Relaxed crystal structures

YMn3Co3P4 (P-6m2), relaxed in PBE:
{"group": "P-6m2", "cell": {"a": 6.56, "c": 3.58}, "sites": [["Y", "1a", 0, 0, 0], ["Mn", "3j", 0.5371, 0.4629, 0], ["Co", "3k", 0.2026, 0.7974, 0.5], ["P", "1c", "1/3", "2/3", 0], ["P", "3k", 0.8098, 0.1902, 0.5]]}

CaMn3Fe3P4 (P-6m2), relaxed in PBE:
{"group": "P-6m2", "cell": {"a": 6.743, "c": 3.454}, "sites": [["Ca", "1a", 0, 0, 0], ["Mn", "3j", 0.5372, 0.4628, 0], ["Fe", "3k", 0.2061, 0.7939, 0.5], ["P", "1c", "1/3", "2/3", 0], ["P", "3k", 0.8154, 0.1846, 0.5]]}

MgMn6P4 (P-6m2), relaxed in PBE:
{"group": "P-6m2", "cell": {"a": 6.861, "c": 3.316}, "sites": [["Mg", "1a", 0, 0, 0], ["Mn", "3j", 0.5346, 0.4654, 0], ["Mn", "3k", 0.2012, 0.7988, 0.5], ["P", "1c", "1/3", "2/3", 0], ["P", "3k", 0.8186, 0.1814, 0.5]]}

MgMn3Fe3SiP3 (P-6m2), relaxed in PBE:
{"group": "P-6m2", "cell": {"a": 6.883, "c": 3.277}, "sites": [["Mg", "1a", 0, 0, 0], ["Mn", "3j", 0.5387, 0.4613, 0], ["Fe", "3k", 0.1973, 0.8027, 0.5], ["Si", "1c", "1/3", "2/3", 0], ["P", "3k", 0.8207, 0.1793, 0.5]]}

NaMn3Ru3P4 (P-6m2), relaxed in PBE:
{"group": "P-6m2", "cell": {"a": 7.223, "c": 3.282}, "sites": [["Na", "1a", 0, 0, 0], ["Mn", "3j", 0.544, 0.456, 0], ["Ru", "3k", 0.1997, 0.8003, 0.5], ["P", "1c", "1/3", "2/3", 0], ["P", "3k", 0.8202, 0.1798, 0.5]]}
